Relaxed crystal structures

YSBr (Pmmn), relaxed in r2SCAN+D4:
{"group": "Pmmn", "origin": 2, "cell": {"a": 4.066, "b": 5.359, "c": 8.182}, "sites": [["Y", "2a", 0.25, 0.25, 0.1395], ["S", "2b", 0.25, 0.75, 0.0853], ["Br", "2b", 0.25, 0.75, 0.6232]]}

BiScTe3 (R3m), relaxed in r2SCAN+D4:
{"group": "R3m", "cell": {"a": 4.256, "c": 31.118}, "sites": [["Bi", "3a", 0, 0, 0], ["Sc", "3a", 0, 0, 0.2044], ["Te", "3a", 0, 0, 0.3891], ["Te", "3a", 0, 0, 0.595], ["Te", "3a", 0, 0, 0.8232]]}

Bi2Te3 (R-3m), relaxed in r2SCAN+D4:
{"group": "R-3m", "cell": {"a": 4.4, "c": 31.701}, "sites": [["Bi", "6c", 0, 0, 0.3978], ["Te", "3a", 0, 0, 0], ["Te", "6c", 0, 0, 0.215]]}

MoNCl3 (P-1), relaxed in r2SCAN+D4:
{"group": "P-1", "cell": {"a": 7.806, "b": 8.166, "c": 9.15, "alpha": 98.82, "beta": 107.75, "gamma": 110.07}, "sites": [["Mo", "2i", 0.0156, 0.0603, 0.229], ["Mo", "2i", 0.1315, 0.3588, 0.6322], ["N", "2i", 0.0624, 0.2151, 0.3945], ["N", "2i", 0.0629, 0.1724, 0.6923], ["Cl", "2i", 0.0777, 0.2356, 0.0586], ["Cl", "2i", 0.1908, 0.6506, 0.4821], ["Cl", "2i", 0.2251, 0.5804, 0.8588], ["Cl", "2i", 0.3124, 0.0365, 0.2976], ["Cl", "2i", 0.322, 0.0466, 0.8852], ["Cl", "2i", 0.4454, 0.3999, 0.6597]]}

MoNCl3 (P-1), relaxed in r2SCAN:
{"group": "P-1", "cell": {"a": 8.093, "b": 8.248, "c": 9.234, "alpha": 98.6, "beta": 108.23, "gamma": 110.14}, "sites": [["Mo", "2i", 0.0113, 0.0593, 0.2291], ["Mo", "2i", 0.1254, 0.3558, 0.6302], ["N", "2i", 0.0537, 0.2112, 0.3929], ["N", "2i", 0.0621, 0.1721, 0.6918], ["Cl", "2i", 0.0718, 0.2336, 0.0607], ["Cl", "2i", 0.185, 0.6503, 0.4816], ["Cl", "2i", 0.2199, 0.5774, 0.8547], ["Cl", "2i", 0.3008, 0.0407, 0.3009], ["Cl", "2i", 0.3156, 0.0515, 0.8918], ["Cl", "2i", 0.4283, 0.399, 0.6545]]}

HoTeI (Pmmn), relaxed in r2SCAN+D4:
{"group": "Pmmn", "origin": 2, "cell": {"a": 4.308, "b": 6.067, "c": 8.766}, "sites": [["Ho", "2a", 0.25, 0.25, 0.1329], ["Te", "2b", 0.25, 0.75, 0.1149], ["I", "2b", 0.25, 0.75, 0.6259]]}

HfSe3 (P21/m), relaxed in r2SCAN+D4:
{"group": "P2_1/m", "cell": {"a": 5.419, "b": 3.733, "c": 9.545, "beta": 97.6}, "sites": [["Hf", "2e", 0.2143, 0.25, 0.3449], ["Se", "2e", 0.0447, 0.25, 0.8238], ["Se", "2e", 0.6112, 0.25, 0.8275], ["Se", "2e", 0.7375, 0.25, 0.4476]]}

HfSe3 (P21/m), relaxed in r2SCAN+rVV10:
{"group": "P2_1/m", "cell": {"a": 5.404, "b": 3.726, "c": 9.463, "beta": 97.66}, "sites": [["Hf", "2e", 0.214, 0.25, 0.3435], ["Se", "2e", 0.0469, 0.25, 0.8259], ["Se", "2e", 0.6117, 0.25, 0.8307], ["Se", "2e", 0.7372, 0.25, 0.4469]]}
